Relaxed crystal structures

SrIr2SiAs (P4/mmm), relaxed in r2SCAN:
{"group": "P4/mmm", "cell": {"a": 4.093, "c": 11.344}, "sites": [["Sr", "1a", 0, 0, 0], ["Sr", "1d", 0.5, 0.5, 0.5], ["Ir", "4i", 0, 0.5, 0.2683], ["As", "2h", 0.5, 0.5, 0.1458], ["Si", "2g", 0, 0, 0.3758]]}

KSr2Ir6Si2As4 (I4/mmm), relaxed in r2SCAN:
{"group": "I4/mmm", "cell": {"a": 4.08, "c": 36.01}, "sites": [["K", "2a", 0, 0, 0], ["Sr", "4e", 0, 0, 0.3277], ["Ir", "8g", 0, 0.5, 0.0921], ["Ir", "4d", 0, 0.5, 0.25], ["As", "4e", 0, 0, 0.4469], ["As", "4e", 0, 0, 0.1298], ["Si", "4e", 0, 0, 0.2168]]}

KSr2Ni2Ir4Si4As2 (I4/mmm), relaxed in r2SCAN:
{"group": "I4/mmm", "cell": {"a": 4.071, "c": 34.099}, "sites": [["K", "2a", 0, 0, 0], ["Sr", "4e", 0, 0, 0.3235], ["Ir", "8g", 0, 0.5, 0.0973], ["Ni", "4d", 0, 0.5, 0.25], ["As", "4e", 0, 0, 0.4433], ["Si", "4e", 0, 0, 0.1331], ["Si", "4e", 0, 0, 0.219]]}

KSr2Ni2Ir4Ge2Si2As2 (I4/mmm), relaxed in r2SCAN:
{"group": "I4/mmm", "cell": {"a": 4.089, "c": 34.391}, "sites": [["K", "2a", 0, 0, 0], ["Sr", "4e", 0, 0, 0.3249], ["Ir", "8g", 0, 0.5, 0.0961], ["Ni", "4d", 0, 0.5, 0.25], ["As", "4e", 0, 0, 0.444], ["Si", "4e", 0, 0, 0.131], ["Ge", "4e", 0, 0, 0.2165]]}

CsSr2Ni2Ir4Ge2Si2As2 (I4/mmm), relaxed in r2SCAN:
{"group": "I4/mmm", "cell": {"a": 4.093, "c": 35.878}, "sites": [["Cs", "2a", 0, 0, 0], ["Sr", "4e", 0, 0, 0.3217], ["Ir", "8g", 0, 0.5, 0.1026], ["Ni", "4d", 0, 0.5, 0.25], ["As", "4e", 0, 0, 0.4358], ["Si", "4e", 0, 0, 0.1359], ["Ge", "4e", 0, 0, 0.2179]]}

Sr2Ir6TlGe2Si2As2 (I4/mmm), relaxed in r2SCAN:
{"group": "I4/mmm", "cell": {"a": 4.112, "c": 34.823}, "sites": [["Tl", "2a", 0, 0, 0], ["Sr", "4e", 0, 0, 0.3276], ["Ir", "8g", 0, 0.5, 0.0952], ["Ir", "4d", 0, 0.5, 0.25], ["As", "4e", 0, 0, 0.4447], ["Si", "4e", 0, 0, 0.1288], ["Ge", "4e", 0, 0, 0.2119]]}

KSr2Ir6Ge2Si2As2 (I4/mmm), relaxed in r2SCAN:
{"group": "I4/mmm", "cell": {"a": 4.116, "c": 34.654}, "sites": [["K", "2a", 0, 0, 0], ["Sr", "4e", 0, 0, 0.3278], ["Ir", "8g", 0, 0.5, 0.0946], ["Ir", "4d", 0, 0.5, 0.25], ["As", "4e", 0, 0, 0.4452], ["Si", "4e", 0, 0, 0.1284], ["Ge", "4e", 0, 0, 0.2117]]}

SrIr4PbGe2Si2 (P4/mmm), relaxed in r2SCAN:
{"group": "P4/mmm", "cell": {"a": 4.166, "c": 10.524}, "sites": [["Pb", "1a", 0, 0, 0], ["Sr", "1d", 0.5, 0.5, 0.5], ["Ir", "4i", 0, 0.5, 0.2597], ["Ge", "2h", 0.5, 0.5, 0.1321], ["Si", "2g", 0, 0, 0.3706]]}

Sr2ThIr8PbGe2Si6 (P4/mmm), relaxed in r2SCAN:
{"group": "P4/mmm", "cell": {"a": 4.139, "c": 20.859}, "sites": [["Pb", "1a", 0, 0, 0], ["Th", "1b", 0, 0, 0.5], ["Sr", "2h", 0.5, 0.5, 0.255], ["Ir", "4i", 0, 0.5, 0.1326], ["Ir", "4i", 0, 0.5, 0.3801], ["Ge", "2h", 0.5, 0.5, 0.0677], ["Si", "2g", 0, 0, 0.1891], ["Si", "2g", 0, 0, 0.3189], ["Si", "2h", 0.5, 0.5, 0.4391]]}

Sr2ThIr8PbGe6Si2 (P4/mmm), relaxed in r2SCAN:
{"group": "P4/mmm", "cell": {"a": 4.183, "c": 21.07}, "sites": [["Pb", "1a", 0, 0, 0], ["Th", "1b", 0, 0, 0.5], ["Sr", "2h", 0.5, 0.5, 0.2526], ["Ir", "4i", 0, 0.5, 0.1256], ["Ir", "4i", 0, 0.5, 0.3841], ["Ge", "2h", 0.5, 0.5, 0.064], ["Ge", "2g", 0, 0, 0.1865], ["Ge", "2g", 0, 0, 0.3177], ["Si", "2h", 0.5, 0.5, 0.4394]]}

Sr2ThIr8PbGe6Si2 (P4/mmm), relaxed in PBEsol:
{"group": "P4/mmm", "cell": {"a": 4.157, "c": 20.892}, "sites": [["Pb", "1a", 0, 0, 0], ["Th", "1b", 0, 0, 0.5], ["Sr", "2h", 0.5, 0.5, 0.2524], ["Ir", "4i", 0, 0.5, 0.1253], ["Ir", "4i", 0, 0.5, 0.3835], ["Ge", "2h", 0.5, 0.5, 0.0626], ["Ge", "2g", 0, 0, 0.1874], ["Ge", "2g", 0, 0, 0.3165], ["Si", "2h", 0.5, 0.5, 0.4401]]}

Sr2LaIr8Ge6Si2Bi (P4/mmm), relaxed in r2SCAN:
{"group": "P4/mmm", "cell": {"a": 4.192, "c": 20.978}, "sites": [["Bi", "1a", 0, 0, 0], ["La", "1b", 0, 0, 0.5], ["Sr", "2h", 0.5, 0.5, 0.2479], ["Ir", "4i", 0, 0.5, 0.1214], ["Ir", "4i", 0, 0.5, 0.3801], ["Ge", "2h", 0.5, 0.5, 0.0595], ["Ge", "2g", 0, 0, 0.1832], ["Ge", "2g", 0, 0, 0.3155], ["Si", "2h", 0.5, 0.5, 0.4357]]}

Sr2ThIr8PbGe6Si2 (P4mm), relaxed in r2SCAN:
{"group": "P4mm", "cell": {"a": 4.224, "c": 20.671}, "sites": [["Pb", "1a", 0, 0, 0.0059], ["Ge", "1b", 0.5, 0.5, 0.0661], ["Ir", "2c", 0.5, 0, 0.1277], ["Ge", "1a", 0, 0, 0.1898], ["Sr", "1b", 0.5, 0.5, 0.2571], ["Ge", "1a", 0, 0, 0.3255], ["Ir", "2c", 0.5, 0, 0.388], ["Ge", "1b", 0.5, 0.5, 0.4522], ["Th", "1a", 0, 0, 0.5139], ["Ir", "1b", 0.5, 0.5, 0.572], ["Si", "2c", 0.5, 0, 0.629], ["Ir", "1a", 0, 0, 0.6882], ["Sr", "1b", 0.5, 0.5, 0.7523], ["Ge", "1a", 0, 0, 0.8127], ["Ir", "2c", 0.5, 0, 0.8774], ["Ge", "1b", 0.5, 0.5, 0.9376]]}

Sr2ThIr8PbGe6Si2 (P4mm), relaxed in r2SCAN:
{"group": "P4mm", "cell": {"a": 4.179, "c": 21.16}, "sites": [["Pb", "1a", 0, 0, -0.0046], ["Ge", "1b", 0.5, 0.5, 0.0633], ["Ir", "2c", 0.5, 0, 0.1308], ["Si", "1a", 0, 0, 0.1851], ["Th", "1b", 0.5, 0.5, 0.2448], ["Si", "1a", 0, 0, 0.3055], ["Ir", "2c", 0.5, 0, 0.3608], ["Ge", "1b", 0.5, 0.5, 0.427], ["Sr", "1a", 0, 0, 0.4913], ["Ge", "1b", 0.5, 0.5, 0.5578], ["Ir", "2c", 0.5, 0, 0.6191], ["Ge", "1a", 0, 0, 0.6797], ["Sr", "1b", 0.5, 0.5, 0.748], ["Ge", "1a", 0, 0, 0.8146], ["Ir", "2c", 0.5, 0, 0.8755], ["Ge", "1b", 0.5, 0.5, 0.9378]]}

Sr3Ir8PbGe6Si2 (P4mm), relaxed in r2SCAN:
{"group": "P4mm", "cell": {"a": 4.185, "c": 21.287}, "sites": [["Pb", "1a", 0, 0, -0.0053], ["Ge", "1b", 0.5, 0.5, 0.0633], ["Ir", "2c", 0.5, 0, 0.126], ["Si", "1a", 0, 0, 0.18], ["Sr", "1b", 0.5, 0.5, 0.2444], ["Si", "1a", 0, 0, 0.31], ["Ir", "2c", 0.5, 0, 0.3651], ["Ge", "1b", 0.5, 0.5, 0.427], ["Sr", "1a", 0, 0, 0.4941], ["Ge", "1b", 0.5, 0.5, 0.5605], ["Ir", "2c", 0.5, 0, 0.6211], ["Ge", "1a", 0, 0, 0.6815], ["Sr", "1b", 0.5, 0.5, 0.7486], ["Ge", "1a", 0, 0, 0.8139], ["Ir", "2c", 0.5, 0, 0.8741], ["Ge", "1b", 0.5, 0.5, 0.9358]]}
